Relaxed structures from a DFT study of the reaction O-H* + SiMe3Cl → O-SiMe3* + HCl (first ligand exchange) on hydroxylated monoclinic HfO2(-111), with 2.3 terminal OH and 2.3 bridging OH per nm²

They can include metastable forms and reference structures, such as a clean host or a free molecule. Learned potentials proposed many of the starting structures, and made any amorphous part.

A slab (C3ClH21Hf36O78Si), relaxed in r2SCAN+rVV10 with the first 45 atoms held:
140
Lattice="11.8704 0 0 -4.9449 11.0328 0 0 0 27.5" pbc="T T F"
H 5.751 0.775 6.004
H 0.148 4.439 6
H 6.411 8.122 6.001
O 6.536 0.742 6.556
O 0.933 4.409 6.553
O 7.196 8.091 6.554
H 7.313 2.317 6.789
H 1.708 5.995 6.787
H -3.897 9.674 6.787
O 7.827 3.063 7.194
O 2.221 6.74 7.193
O -3.384 10.418 7.194
O 10.59 0.437 7.717
O 4.985 4.115 7.717
O -0.62 7.793 7.717
O 4.18 0.523 7.891
O -1.425 4.201 7.891
O 4.84 7.878 7.891
O 1.743 1.992 8.309
Hf 9.5 2.307 8.263
O 8.008 5.67 8.308
Hf 3.895 5.984 8.263
O 2.403 9.348 8.307
Hf -1.71 9.662 8.263
Hf 6.26 0.164 8.485
O 8.253 0.694 8.528
Hf 3.756 2.563 8.468
Hf 0.655 3.841 8.484
O 2.648 4.372 8.528
Hf -1.849 6.241 8.467
Hf 6.92 7.519 8.484
O -2.957 8.05 8.527
Hf 4.416 9.918 8.467
Hf 0.508 0.409 8.787
Hf 6.774 4.087 8.787
Hf 1.168 7.764 8.787
O 5.817 2.115 9.188
O 0.213 5.793 9.187
O 6.478 9.47 9.187
O -0.555 2.245 9.378
O 5.71 5.923 9.378
O 0.105 9.6 9.378
O 8.502 3.201 9.728
O 2.897 6.879 9.728
O -2.708 10.556 9.728
O 3.697 2.767 10.434
O -1.905 6.443 10.434
O 4.359 10.12 10.434
O 6.613 0.147 10.786
O 1.009 3.825 10.789
O 7.273 7.505 10.79
O 0.204 0.297 10.937
O 6.469 3.98 10.942
O 0.866 7.654 10.938
Hf 5.491 1.978 11.295
Hf -0.113 5.655 11.296
Hf 6.152 9.331 11.295
Hf -0.267 2.275 11.546
Hf 0.392 9.632 11.545
O 4.224 0.412 11.615
O -1.378 4.09 11.621
Hf 5.994 5.959 11.568
O 4.884 7.769 11.613
O 9.625 1.681 11.673
Hf 8.511 3.495 11.748
O 4.021 5.358 11.685
O -1.585 9.037 11.676
Hf 2.912 7.173 11.754
Hf -2.699 10.848 11.752
Hf 8.361 0.12 11.982
Hf 2.756 3.793 11.986
Hf -2.85 7.475 11.984
O 8.038 5.474 12.35
O 1.769 1.788 12.354
O 2.43 9.148 12.356
O 7.235 1.955 12.499
O 1.636 5.632 12.506
O -3.977 9.305 12.511
O 4.545 2.996 12.845
O -1.052 6.685 12.843
O 5.214 10.359 12.847
O -0.283 2.518 13.579
O 5.988 6.232 13.6
O 0.379 9.895 13.576
O 8.81 3.52 13.916
O 3.211 7.211 13.942
O -2.408 10.875 13.923
O 2.411 3.643 14.08
O -3.171 7.338 14.081
O 3.082 11.027 14.072
Hf 1.471 1.674 14.511
Hf 7.739 5.36 14.493
Hf 2.13 9.04 14.506
O -0.006 5.064 14.728
O 5.599 1.388 14.752
Hf 7.591 1.928 14.799
Hf 4.487 3.203 14.807
Hf 1.993 5.602 14.79
Hf -1.104 6.885 14.806
O 6.253 8.743 14.785
Hf -3.621 9.276 14.809
Hf 5.155 10.574 14.807
O 0.247 0.089 15.017
Hf -1.256 3.468 15.032
O 6.511 3.771 14.99
O 0.904 7.449 14.994
Hf -0.6 10.82 15.038
Hf 4.996 7.151 15.113
O 4.06 5.213 15.35
O 9.662 1.569 15.414
O -1.545 8.922 15.413
O 3.259 1.655 15.579
O -2.334 5.337 15.573
O 3.912 9.061 15.551
O 0.42 2.714 16.103
O 6.748 6.363 16.089
O 1.078 10.069 16.104
H 0.939 3.459 16.501
H 7.248 7.129 16.482
H 1.594 10.817 16.5
O 7.315 1.362 16.742
O 1.696 5.044 16.727
O -3.877 8.662 16.745
H 8.131 1.293 17.245
H 5.776 4.093 17.215
H -3.056 8.614 17.242
H 2.476 5.101 17.284
H 4.166 3.761 17.935
Cl 4.344 7.199 17.882
C 5.2 4.05 18.142
H 7.708 5.936 18.442
H 5.642 3.268 18.768
Si 5.327 5.677 19.023
C 7.082 6.212 19.291
H 7.15 7.293 19.427
H 7.476 5.727 20.188
H 3.297 5.451 20.422
C 4.347 5.69 20.602
H 4.395 6.665 21.09
H 4.749 4.945 21.294

A slab (C3ClH21Hf36O78Si), relaxed in r2SCAN+rVV10 with the first 45 atoms held:
140
Lattice="11.8704 0 0 -4.9449 11.0328 0 0 0 27.5" pbc="T T F"
H 5.751 0.775 6.004
H 0.148 4.439 6
H 6.411 8.122 6.001
O 6.536 0.742 6.556
O 0.933 4.409 6.553
O 7.196 8.091 6.554
H 7.313 2.317 6.789
H 1.708 5.995 6.787
H -3.897 9.674 6.787
O 7.827 3.063 7.194
O 2.221 6.74 7.193
O -3.384 10.418 7.194
O 10.59 0.437 7.717
O 4.985 4.115 7.717
O -0.62 7.793 7.717
O 4.18 0.523 7.891
O -1.425 4.201 7.891
O 4.84 7.878 7.891
O 1.743 1.992 8.309
Hf 9.5 2.307 8.263
O 8.008 5.67 8.308
Hf 3.895 5.984 8.263
O 2.403 9.348 8.307
Hf -1.71 9.662 8.263
Hf 6.26 0.164 8.485
O 8.253 0.694 8.528
Hf 3.756 2.563 8.468
Hf 0.655 3.841 8.484
O 2.648 4.372 8.528
Hf -1.849 6.241 8.467
Hf 6.92 7.519 8.484
O -2.957 8.05 8.527
Hf 4.416 9.918 8.467
Hf 0.508 0.409 8.787
Hf 6.774 4.087 8.787
Hf 1.168 7.764 8.787
O 5.817 2.115 9.188
O 0.213 5.793 9.187
O 6.478 9.47 9.187
O -0.555 2.245 9.378
O 5.71 5.923 9.378
O 0.105 9.6 9.378
O 8.502 3.201 9.728
O 2.897 6.879 9.728
O -2.708 10.556 9.728
O 3.699 2.766 10.436
O -1.906 6.443 10.433
O 4.357 10.119 10.433
O 6.613 0.149 10.788
O 1.008 3.826 10.79
O 7.273 7.502 10.786
O 0.205 0.303 10.941
O 6.471 3.976 10.938
O 0.864 7.653 10.937
Hf 5.492 1.978 11.296
Hf -0.112 5.652 11.294
Hf 6.151 9.332 11.293
Hf 5.996 5.953 11.543
Hf 0.392 9.631 11.546
O 4.227 0.414 11.62
Hf -0.271 2.281 11.569
O -1.381 4.091 11.612
O 4.885 7.766 11.62
O 9.626 1.68 11.684
O 4.019 5.358 11.674
O -1.584 9.037 11.675
Hf -2.7 10.854 11.75
Hf 8.517 3.493 11.753
Hf 2.904 7.169 11.752
Hf 8.36 0.115 11.985
Hf 2.755 3.797 11.988
Hf -2.847 7.476 11.98
O 1.769 1.798 12.357
O 8.038 5.469 12.353
O 2.429 9.143 12.354
O 7.24 1.954 12.508
O 1.627 5.627 12.509
O -3.973 9.31 12.497
O 4.556 3.008 12.848
O -1.051 6.681 12.845
O 5.207 10.357 12.839
O -0.282 2.558 13.603
O 5.982 6.201 13.575
O 0.379 9.883 13.578
O 8.817 3.53 13.942
O 3.196 7.193 13.924
O -2.401 10.876 13.917
O 2.435 3.664 14.086
O -3.182 7.345 14.07
O 3.072 10.999 14.077
Hf 1.468 1.683 14.506
Hf 7.739 5.359 14.495
Hf 2.132 9.032 14.511
O 5.604 1.391 14.744
O 6.259 8.735 14.73
Hf 7.602 1.92 14.797
Hf 4.502 3.208 14.81
O -0.015 5.07 14.787
Hf 1.983 5.598 14.818
Hf -1.109 6.898 14.804
Hf -3.62 9.285 14.793
Hf 5.154 10.558 14.8
O 0.243 0.089 14.987
O 6.516 3.773 15.018
Hf 5.004 7.142 15.03
O 0.904 7.448 15.009
Hf -0.597 10.824 15.035
Hf -1.267 3.473 15.118
O 9.671 1.528 15.354
O 4.066 5.244 15.421
O -1.551 8.925 15.414
O 3.272 1.661 15.568
O -2.356 5.378 15.56
O 3.924 9.01 15.574
O 0.475 2.691 16.089
O 6.691 6.401 16.1
O 1.081 10.067 16.102
H 0.972 3.431 16.522
H 7.198 7.169 16.478
H 1.604 10.812 16.499
O 7.333 1.337 16.732
O 7.953 8.711 16.729
O 1.723 5.022 16.755
H 8.147 1.318 17.245
H 2.533 4.98 17.269
H -3.122 8.682 17.267
H 6.802 4.573 17.642
H -2.711 6.5 17.723
Cl 10.023 3.258 17.96
C 7.023 4.208 18.646
H 6.798 3.14 18.684
C -2.528 6.271 18.774
H -1.462 6.39 18.981
Si 8.778 4.542 19.121
H 6.36 4.73 19.343
H -3.086 6.985 19.386
C 9.15 4.015 20.864
H 8.877 2.972 21.029
H -1.661 4.132 21.096
H 8.58 4.627 21.567

A slab (C3ClH21Hf36O78Si), relaxed in r2SCAN+rVV10 with the first 45 atoms held:
140
Lattice="11.8704 0 0 -4.9449 11.0328 0 0 0 27.5" pbc="T T F"
H 5.751 0.775 6.004
H 0.148 4.439 6
H 6.411 8.122 6.001
O 6.536 0.742 6.556
O 0.933 4.409 6.553
O 7.196 8.091 6.554
H 7.313 2.317 6.789
H 1.708 5.995 6.787
H -3.897 9.674 6.787
O 7.827 3.063 7.194
O 2.221 6.74 7.193
O -3.384 10.418 7.194
O 10.59 0.437 7.717
O 4.985 4.115 7.717
O -0.62 7.793 7.717
O 4.18 0.523 7.891
O -1.425 4.201 7.891
O 4.84 7.878 7.891
O 1.743 1.992 8.309
Hf 9.5 2.307 8.263
O 8.008 5.67 8.308
Hf 3.895 5.984 8.263
O 2.403 9.348 8.307
Hf -1.71 9.662 8.263
Hf 6.26 0.164 8.485
O 8.253 0.694 8.528
Hf 3.756 2.563 8.468
Hf 0.655 3.841 8.484
O 2.648 4.372 8.528
Hf -1.849 6.241 8.467
Hf 6.92 7.519 8.484
O -2.957 8.05 8.527
Hf 4.416 9.918 8.467
Hf 0.508 0.409 8.787
Hf 6.774 4.087 8.787
Hf 1.168 7.764 8.787
O 5.817 2.115 9.188
O 0.213 5.793 9.187
O 6.478 9.47 9.187
O -0.555 2.245 9.378
O 5.71 5.923 9.378
O 0.105 9.6 9.378
O 8.502 3.201 9.728
O 2.897 6.879 9.728
O -2.708 10.556 9.728
O 3.697 2.767 10.434
O -1.904 6.451 10.441
O 4.362 10.121 10.434
O 6.612 0.146 10.782
O 1.005 3.831 10.789
O 7.279 7.504 10.793
O 0.206 0.298 10.94
O 6.471 3.978 10.939
O 0.865 7.653 10.94
Hf 5.489 1.976 11.294
Hf -0.122 5.662 11.31
Hf 6.156 9.329 11.297
Hf -0.268 2.279 11.544
Hf 6 5.957 11.544
Hf 0.392 9.631 11.541
O 4.223 0.414 11.617
O -1.383 4.091 11.619
O 4.885 7.769 11.613
O 9.626 1.679 11.675
O 4.02 5.36 11.675
O -1.584 9.037 11.684
Hf 8.51 3.493 11.752
Hf 2.907 7.17 11.751
Hf -2.701 10.851 11.752
Hf 8.362 0.117 11.981
Hf 2.752 3.798 11.984
Hf -2.838 7.469 12.009
O 1.767 1.798 12.352
O 8.035 5.47 12.36
O 2.434 9.148 12.35
O 7.232 1.945 12.498
O 1.63 5.63 12.512
O -3.971 9.304 12.513
O 4.549 3.009 12.844
O 5.212 10.359 12.848
O -1.054 6.676 12.882
O -0.278 2.542 13.576
O 5.981 6.221 13.573
O 0.391 9.898 13.568
O 8.795 3.501 13.908
O 3.2 7.205 13.921
O -2.414 10.895 13.917
O 2.423 3.661 14.082
O -3.181 7.334 14.109
O 3.087 11.014 14.08
Hf 1.467 1.687 14.512
Hf 7.728 5.351 14.506
Hf 2.133 9.037 14.498
O 5.595 1.398 14.733
Hf 7.588 1.925 14.795
Hf 4.493 3.215 14.805
O -0.007 5.074 14.787
Hf 1.981 5.606 14.807
O 6.253 8.752 14.756
Hf -3.619 9.288 14.809
Hf 5.154 10.567 14.811
Hf -1.117 6.888 14.879
O 0.24 0.099 15.008
Hf -1.266 3.462 15.038
O 6.504 3.77 15.006
Hf 5.007 7.146 15.038
O 0.911 7.457 15.017
Hf -0.603 10.833 15.015
O 9.659 1.566 15.415
O 4.064 5.247 15.404
O -1.543 8.952 15.385
O -2.366 5.294 15.542
O 3.263 1.671 15.574
O 3.916 9.022 15.579
O 0.414 2.709 16.103
O 6.681 6.389 16.099
O 1.079 10.081 16.089
H 0.935 3.458 16.5
H 7.202 7.141 16.492
H 1.595 10.84 16.478
O 7.301 1.329 16.729
O 1.759 4.972 16.737
O -3.884 8.682 16.734
H 2.601 4.874 17.19
H -3.079 8.563 17.246
H 8.105 1.283 17.254
H 1.919 8.386 17.617
Cl -1.087 6.683 17.81
H -0.954 9.848 17.803
H 2.115 6.903 18.574
C 1.77 7.937 18.599
C -0.819 9.659 18.869
Si -0.013 7.998 19.082
H 2.372 8.493 19.324
H -0.196 10.458 19.278
H -1.796 9.697 19.354
C -0.291 7.303 20.782
H 0.137 6.302 20.871
H -1.353 7.242 21.021
H 0.187 7.941 21.53

A slab (C3ClH21Hf36O78Si), relaxed in r2SCAN+rVV10 with the first 45 atoms held:
140
Lattice="11.8704 0 0 -4.9449 11.0328 0 0 0 27.5" pbc="T T F"
H 5.751 0.775 6.004
H 0.148 4.439 6
H 6.411 8.122 6.001
O 6.536 0.742 6.556
O 0.933 4.409 6.553
O 7.196 8.091 6.554
H 7.313 2.317 6.789
H 1.708 5.995 6.787
H -3.897 9.674 6.787
O 7.827 3.063 7.194
O 2.221 6.74 7.193
O -3.384 10.418 7.194
O 10.59 0.437 7.717
O 4.985 4.115 7.717
O -0.62 7.793 7.717
O 4.18 0.523 7.891
O -1.425 4.201 7.891
O 4.84 7.878 7.891
O 1.743 1.992 8.309
Hf 9.5 2.307 8.263
O 8.008 5.67 8.308
Hf 3.895 5.984 8.263
O 2.403 9.348 8.307
Hf -1.71 9.662 8.263
Hf 6.26 0.164 8.485
O 8.253 0.694 8.528
Hf 3.756 2.563 8.468
Hf 0.655 3.841 8.484
O 2.648 4.372 8.528
Hf -1.849 6.241 8.467
Hf 6.92 7.519 8.484
O -2.957 8.05 8.527
Hf 4.416 9.918 8.467
Hf 0.508 0.409 8.787
Hf 6.774 4.087 8.787
Hf 1.168 7.764 8.787
O 5.817 2.116 9.188
O 0.213 5.793 9.187
O 6.478 9.47 9.187
O -0.556 2.245 9.378
O 5.71 5.923 9.378
O 0.104 9.6 9.378
O 8.502 3.201 9.728
O 2.897 6.879 9.728
O -2.708 10.556 9.728
O 3.697 2.766 10.434
O -1.905 6.443 10.434
O 4.359 10.119 10.434
O 6.613 0.147 10.786
O 1.009 3.826 10.789
O 7.273 7.505 10.79
O 0.204 0.297 10.937
O 6.469 3.98 10.941
O 0.866 7.654 10.938
Hf 5.491 1.977 11.294
Hf -0.113 5.655 11.295
Hf 6.152 9.331 11.295
Hf -0.268 2.275 11.546
Hf 0.392 9.631 11.545
O 4.224 0.412 11.615
O -1.378 4.09 11.62
Hf 5.994 5.959 11.568
O 4.884 7.768 11.613
O 9.625 1.681 11.673
Hf 8.51 3.496 11.748
O 4.021 5.357 11.686
O -1.586 9.036 11.676
Hf 2.911 7.173 11.754
Hf -2.7 10.848 11.751
Hf 8.361 0.12 11.982
Hf 2.755 3.792 11.986
Hf -2.85 7.475 11.983
O 8.037 5.474 12.35
O 1.768 1.788 12.354
O 2.43 9.148 12.356
O 7.235 1.954 12.499
O 1.636 5.632 12.506
O -3.977 9.305 12.511
O 4.544 2.995 12.845
O -1.052 6.685 12.843
O 5.214 10.359 12.846
O -0.283 2.518 13.579
O 5.988 6.233 13.6
O 0.38 9.895 13.576
O 8.81 3.521 13.916
O 3.211 7.211 13.941
O -2.408 10.875 13.922
O 2.41 3.643 14.08
O -3.171 7.337 14.081
O 3.083 11.027 14.072
Hf 1.471 1.674 14.511
Hf 7.739 5.36 14.494
Hf 2.13 9.04 14.506
O -0.006 5.064 14.726
O 5.599 1.388 14.753
Hf 7.591 1.928 14.799
Hf 4.487 3.203 14.808
Hf 1.993 5.602 14.788
Hf -1.104 6.885 14.806
O 6.254 8.743 14.785
Hf -3.621 9.275 14.809
Hf 5.156 10.574 14.807
O 0.247 0.089 15.018
Hf -1.257 3.468 15.032
O 6.511 3.771 14.987
O 0.904 7.45 14.993
Hf -0.6 10.82 15.038
Hf 4.997 7.151 15.112
O 4.059 5.213 15.346
O 9.662 1.569 15.414
O -1.545 8.922 15.413
O 3.258 1.655 15.579
O -2.334 5.337 15.572
O 3.913 9.061 15.552
O 0.42 2.714 16.103
O 6.746 6.362 16.091
O 1.078 10.068 16.104
H 0.938 3.46 16.5
H 7.246 7.13 16.481
H 1.594 10.816 16.501
O 7.315 1.365 16.743
O 1.695 5.043 16.725
O -3.879 8.659 16.743
H 8.131 1.298 17.244
H 5.771 4.102 17.201
H -3.06 8.613 17.246
H 2.475 5.104 17.283
H 4.141 3.727 17.856
Cl 4.317 7.189 17.883
C 5.163 4.028 18.106
H 7.594 6.083 18.512
H 5.594 3.238 18.729
Si 5.23 5.633 19.032
C 6.966 6.165 19.399
H 7.001 7.195 19.754
H 7.385 5.521 20.177
H 3.129 5.365 20.307
C 4.167 5.595 20.555
H 4.185 6.552 21.078
H 4.527 4.825 21.243

A slab (C3H20Hf36O78Si), relaxed in r2SCAN+rVV10 with the first 45 atoms held:
138
Lattice="11.8704 0 0 -4.9449 11.0328 0 0 0 27.5" pbc="T T F"
H 5.751 0.775 6.004
H 0.148 4.439 6
H 6.411 8.122 6.001
O 6.536 0.742 6.556
O 0.933 4.409 6.553
O 7.196 8.091 6.554
H 7.313 2.317 6.789
H 1.708 5.995 6.787
H -3.897 9.674 6.787
O 7.827 3.063 7.194
O 2.221 6.74 7.193
O -3.384 10.418 7.194
O 10.59 0.437 7.717
O 4.985 4.115 7.717
O -0.62 7.793 7.717
O 4.18 0.523 7.891
O -1.425 4.201 7.891
O 4.84 7.878 7.891
O 1.743 1.992 8.309
Hf 9.5 2.307 8.263
O 8.008 5.67 8.308
Hf 3.895 5.984 8.263
O 2.403 9.348 8.307
Hf -1.71 9.662 8.263
Hf 6.26 0.164 8.485
O 8.253 0.694 8.528
Hf 3.756 2.563 8.468
Hf 0.655 3.841 8.484
O 2.648 4.372 8.528
Hf -1.849 6.241 8.467
Hf 6.92 7.519 8.484
O -2.957 8.05 8.527
Hf 4.416 9.918 8.467
Hf 0.508 0.409 8.787
Hf 6.774 4.087 8.787
Hf 1.168 7.764 8.787
O 5.817 2.115 9.188
O 0.213 5.793 9.187
O 6.478 9.47 9.187
O -0.555 2.245 9.378
O 5.71 5.923 9.378
O 0.105 9.6 9.378
O 8.502 3.201 9.728
O 2.897 6.879 9.728
O -2.708 10.556 9.728
O 3.7 2.767 10.435
O -1.906 6.449 10.435
O 4.358 10.119 10.436
O 6.615 0.148 10.787
O 1.008 3.827 10.786
O 7.273 7.503 10.79
O 0.205 0.299 10.939
O 6.472 3.977 10.939
O 0.865 7.654 10.939
Hf 5.492 1.976 11.297
Hf -0.116 5.655 11.297
Hf 6.149 9.333 11.301
Hf -0.268 2.277 11.545
Hf 5.998 5.953 11.547
Hf 0.394 9.633 11.548
O 4.225 0.414 11.615
O -1.382 4.091 11.614
O 4.887 7.767 11.627
O 9.626 1.682 11.677
O 4.02 5.359 11.674
O -1.582 9.036 11.683
Hf 8.511 3.493 11.751
Hf 2.905 7.172 11.751
Hf -2.698 10.85 11.751
Hf 8.362 0.117 11.991
Hf 2.756 3.797 11.984
Hf -2.85 7.474 11.991
O 1.773 1.795 12.351
O 8.039 5.471 12.357
O 2.431 9.146 12.358
O 7.237 1.949 12.508
O 1.63 5.628 12.503
O -3.97 9.307 12.503
O 4.554 3.007 12.849
O 5.209 10.368 12.849
O -1.061 6.679 12.852
O -0.272 2.548 13.573
O 5.985 6.189 13.58
O 0.392 9.908 13.576
O 8.802 3.526 13.92
O 3.196 7.195 13.919
O -2.408 10.886 13.924
O 2.427 3.66 14.082
O -3.195 7.33 14.099
O 3.087 11.009 14.09
Hf 1.473 1.684 14.502
Hf 7.742 5.35 14.509
Hf 2.126 9.033 14.513
O -0.006 5.066 14.749
O 6.244 8.739 14.706
O 5.598 1.393 14.754
Hf 7.593 1.923 14.81
Hf 4.499 3.211 14.813
Hf 1.986 5.6 14.808
Hf -1.112 6.888 14.816
Hf -3.613 9.285 14.801
Hf 5.152 10.561 14.82
O 0.241 0.098 14.974
Hf -1.258 3.468 15.035
O 6.513 3.77 15.022
Hf 5.002 7.146 15.022
O 0.904 7.447 15.005
Hf -0.599 10.819 15.043
O 9.668 1.573 15.392
O 4.06 5.245 15.411
O -1.532 8.912 15.352
O 3.263 1.668 15.571
O -2.342 5.334 15.576
O 3.917 9.004 15.574
O 0.415 2.7 16.104
O 6.685 6.399 16.11
O 1.076 10.063 16.104
H 0.931 3.45 16.504
H 7.205 7.121 16.52
H 1.596 10.812 16.503
O 7.328 1.31 16.733
O 1.703 4.999 16.733
O -3.892 8.893 16.746
H 8.126 1.247 17.266
H 2.493 4.957 17.278
H 11.053 0.386 17.353
H 5.215 9.881 17.636
H 2.097 0.637 17.787
C 6.004 10.547 18.01
Si -4.226 9.639 18.163
H -1.894 10.37 18.53
C -2.869 10.868 18.533
H 5.654 10.925 18.975
H 6.735 7.622 19.283
H 1.951 0.309 19.51
C 7.526 8.345 19.499
H -3.407 7.79 19.584
H 7.312 8.789 20.474

A slab (C3H20Hf36O78Si), relaxed in r2SCAN+rVV10 with the first 45 atoms held:
138
Lattice="11.8704 0 0 -4.9449 11.0328 0 0 0 27.5" pbc="T T F"
H 5.751 0.775 6.004
H 0.148 4.439 6
H 6.411 8.122 6.001
O 6.536 0.742 6.556
O 0.933 4.409 6.553
O 7.196 8.091 6.554
H 7.313 2.317 6.789
H 1.708 5.995 6.787
H -3.897 9.674 6.787
O 7.827 3.063 7.194
O 2.221 6.74 7.193
O -3.384 10.418 7.194
O 10.59 0.437 7.717
O 4.985 4.115 7.717
O -0.62 7.793 7.717
O 4.18 0.523 7.891
O -1.425 4.201 7.891
O 4.84 7.878 7.891
O 1.743 1.992 8.309
Hf 9.5 2.307 8.263
O 8.008 5.67 8.308
Hf 3.895 5.984 8.263
O 2.403 9.348 8.307
Hf -1.71 9.662 8.263
Hf 6.26 0.164 8.485
O 8.253 0.694 8.528
Hf 3.756 2.563 8.468
Hf 0.655 3.841 8.484
O 2.648 4.372 8.528
Hf -1.849 6.241 8.467
Hf 6.92 7.519 8.484
O -2.957 8.05 8.527
Hf 4.416 9.918 8.467
Hf 0.508 0.409 8.787
Hf 6.774 4.087 8.787
Hf 1.168 7.764 8.787
O 5.817 2.115 9.188
O 0.213 5.793 9.187
O 6.478 9.47 9.187
O -0.555 2.245 9.378
O 5.71 5.923 9.378
O 0.105 9.6 9.378
O 8.502 3.201 9.728
O 2.897 6.879 9.728
O -2.708 10.556 9.728
O 3.699 2.768 10.434
O -1.906 6.448 10.437
O 4.36 10.12 10.435
O 6.614 0.147 10.785
O 1.006 3.828 10.786
O 7.276 7.503 10.791
O 0.206 0.298 10.939
O 6.47 3.976 10.938
O 0.864 7.656 10.94
Hf 5.49 1.977 11.296
Hf -0.116 5.656 11.298
Hf 6.153 9.331 11.297
Hf -0.268 2.277 11.545
Hf 5.998 5.954 11.546
O 4.222 0.414 11.612
O -1.381 4.089 11.619
O 4.887 7.768 11.621
Hf 0.393 9.634 11.551
O 9.625 1.679 11.673
O 4.02 5.361 11.675
O -1.583 9.037 11.686
Hf 8.511 3.49 11.751
Hf 2.906 7.173 11.751
Hf -2.698 10.851 11.752
Hf 8.36 0.117 11.986
Hf 2.755 3.799 11.984
Hf -2.847 7.472 11.995
O 1.769 1.797 12.352
O 8.036 5.467 12.356
O 2.433 9.148 12.356
O 7.234 1.947 12.503
O 1.63 5.632 12.503
O -3.97 9.306 12.51
O 4.551 3.009 12.846
O 5.215 10.363 12.848
O -1.06 6.676 12.856
O -0.281 2.529 13.577
O 5.983 6.204 13.578
O 0.401 9.924 13.576
O 8.8 3.511 13.917
O 3.199 7.202 13.923
O -2.414 10.895 13.927
O 2.423 3.665 14.079
O -3.194 7.323 14.097
O 3.091 11.014 14.085
Hf 1.47 1.686 14.509
Hf 7.737 5.347 14.505
Hf 2.129 9.039 14.511
O 5.596 1.397 14.749
O -0.008 5.063 14.749
O 6.259 8.743 14.743
Hf 7.589 1.923 14.808
Hf 4.494 3.218 14.808
Hf 1.983 5.605 14.808
Hf -1.115 6.881 14.823
Hf -3.611 9.282 14.803
Hf 5.159 10.565 14.811
O 0.246 0.091 15.018
Hf -1.261 3.46 15.039
O 6.509 3.771 15.013
Hf 5.004 7.145 15.031
O 0.903 7.449 15.002
Hf -0.601 10.832 15.046
O -1.519 8.918 15.307
O 9.666 1.564 15.414
O 4.059 5.249 15.41
O 3.263 1.684 15.562
O -2.35 5.314 15.566
O 3.925 9.02 15.574
O 0.419 2.71 16.104
O 6.685 6.39 16.107
O 1.084 10.064 16.101
H 0.933 3.463 16.501
H 7.204 7.132 16.492
H 1.598 10.814 16.506
O 7.308 1.328 16.736
O 1.702 5.013 16.735
O -3.788 8.74 16.742
H 8.101 1.286 17.277
H 2.493 4.971 17.278
H -0.714 7.625 17.503
H 2.49 0.226 17.656
H -0.911 10.345 17.679
H -2.045 6.461 17.791
C -1.595 7.404 18.118
Si -2.836 8.813 18.078
C -1.904 10.445 18.137
H -1.217 7.24 19.131
H -1.715 10.767 19.166
H 7.349 7.737 19.533
C 7.909 8.676 19.56
H 7.182 9.492 19.573
H -3.406 8.706 20.5
